Relaxed surfaces of ScSmO3 (Ibca)

Miller indices refer to the conventional cell with roughly a = 10.4 Å, b = 10.4 Å, c = 10.4 Å. A slab's termination, or an adsorbate's site, needn't be the most stable one. Unless it was free, the lattice is the bulk crystal's, which may come from another functional.

A (111) slab (96 O, 32 Sc and 32 Sm atoms), relaxed in r2SCAN:
160
Lattice="14.6173 0 0 7.2684 12.8193 0 0 0 26.756" pbc="T T F"
O 14.674 2.169 7.807
O 20.248 12.144 7.94
O 11.211 2.275 8.001
O 9.109 12.199 7.995
O 3.812 2.058 8.344
O 7.25 2.221 8.289
O 5.868 5.831 8.348
O 7.168 8.64 8.3
O 9.294 5.508 8.386
O 12.579 5.48 8.445
O 18.548 8.533 8.409
Sm 9.271 3.167 8.589
Sm 5.447 3.544 8.597
Sc 14.698 0.307 8.653
Sm 1.872 3.116 8.701
O 14.994 11.099 8.718
O 12.664 12.521 8.654
Sc 11.463 0.389 8.814
Sm 13.033 3.301 8.847
Sc 7.703 6.783 8.82
Sm 8.891 10.08 8.755
Sc 7.328 0.272 9.012
Sc 4.145 6.629 8.975
Sm 16.708 9.718 9.038
Sm 20.14 10.119 8.971
Sc 3.44 0.164 9.072
Sc 10.98 6.512 9.124
Sm 12.876 10.309 9.085
O 15.841 7.602 9.303
Sc 14.175 6.444 9.356
O 12.662 7.969 9.352
O 9.395 0.931 9.501
O 3.492 4.706 9.462
O 9.507 7.936 9.556
O 14.955 4.514 9.768
O 10.761 10.728 9.839
O 18.25 11.339 9.779
O 12.971 1.163 9.871
O 1.615 1.274 9.887
O 7.394 11.069 10.041
O 5.788 3.617 10.795
O 9.176 3.655 10.831
O 7.302 6.454 10.82
O 3.975 6.851 10.97
O 7.136 0.168 11.094
O 3.969 0.177 11.228
O 11.108 6.246 11.159
O 12.643 3.838 11.275
O 19.886 9.696 11.32
O 16.487 9.779 11.29
O 13.197 10.238 11.283
O 14.302 6.555 11.426
Sc 3.989 4.714 11.607
Sm 16.444 7.456 11.579
Sm 9.028 1.458 11.66
Sm 12.592 8.044 11.701
Sc 14.626 4.505 11.849
Sc 7.372 4.571 11.843
Sm 9.192 7.476 11.758
Sc 18.362 10.979 11.837
Sc 10.88 11.052 11.866
Sc 14.998 11.118 11.864
Sm 5.507 1.655 11.983
Sm 2.096 1.241 12.063
Sm 12.886 1.674 12.064
Sc 10.777 4.348 12.087
Sc 7.046 10.798 12.063
Sm 5.751 7.662 12.153
O 8.965 11.753 12.336
O 20.05 12.169 12.347
O 16.698 5.295 12.374
O 14.929 2.56 12.453
O 16.74 12.196 12.531
O 3.656 2.907 12.6
O 10.726 8.969 12.624
O 7.637 8.855 12.708
O 10.796 2.26 12.803
O 8.951 5.446 12.849
O 7.423 2.668 12.935
O 5.601 5.407 12.884
O 14.624 10.789 13.821
O 13.096 8.011 13.907
O 16.445 8.05 13.872
O 14.409 4.602 14.048
O 11.251 11.197 13.953
O 11.321 4.488 14.132
O 5.306 1.261 14.225
O 18.39 10.55 14.156
O 7.118 10.897 14.303
O 1.997 1.288 14.409
O 13.082 1.704 14.42
O 5.349 8.162 14.382
Sm 16.296 5.795 14.603
Sc 15.001 2.659 14.693
Sc 11.269 9.109 14.669
Sm 9.16 11.783 14.691
Sm 19.951 12.216 14.693
Sm 16.54 11.802 14.773
Sc 7.049 2.339 14.892
Sc 11.166 2.405 14.89
Sc 3.685 2.478 14.919
Sc 14.675 8.886 14.913
Sc 7.421 8.952 14.907
Sm 12.854 5.981 14.998
Sm 9.455 5.414 15.055
Sc 18.058 8.743 15.148
Sm 13.019 11.999 15.096
Sm 5.603 6.002 15.177
O 7.745 6.902 15.33
O 2.161 3.761 15.436
O 10.809 0.461 15.528
O 8.85 3.219 15.473
O 5.56 3.678 15.466
O 9.403 9.619 15.481
O 10.939 7.211 15.597
O 7.642 0.47 15.662
O 18.072 6.606 15.786
O 14.745 7.003 15.936
O 12.87 9.802 15.925
O 16.259 9.84 15.961
O 14.652 2.388 16.715
O 11.286 2.729 16.917
O 20.432 12.183 16.869
O 9.076 12.294 16.885
O 3.797 2.118 16.977
O 7.092 8.943 16.988
O 12.54 5.521 17.2
O 18.555 8.751 17.294
O 12.652 12.526 17.255
O 9.385 5.488 17.404
Sc 7.872 7.013 17.4
O 6.206 5.855 17.453
Sc 11.067 6.945 17.631
Sc 7.45 0.366 17.744
Sc 11.338 0.473 17.684
Sm 9.17 3.148 17.671
Sm 5.339 3.74 17.718
Sm 1.907 3.338 17.785
Sc 17.902 6.828 17.781
Sc 3.315 0.249 17.942
Sc 14.344 6.674 17.936
Sm 9.014 10.157 17.909
O 7.053 2.358 18.038
Sm 13.156 3.377 18.001
Sc 14.698 0.33 18.103
O 9.383 0.936 18.102
Sm 20.175 10.341 18.055
Sm 16.6 9.913 18.159
Sm 12.776 10.29 18.167
O 3.499 4.924 18.347
O 9.468 7.977 18.311
O 16.179 7.626 18.407
O 12.752 7.949 18.37
O 18.234 11.399 18.412
O 14.879 4.817 18.456
O 14.796 11.236 18.467
O 1.799 1.313 18.816
O 12.937 1.258 18.761
O 10.835 11.182 18.755
O 7.373 11.288 18.949
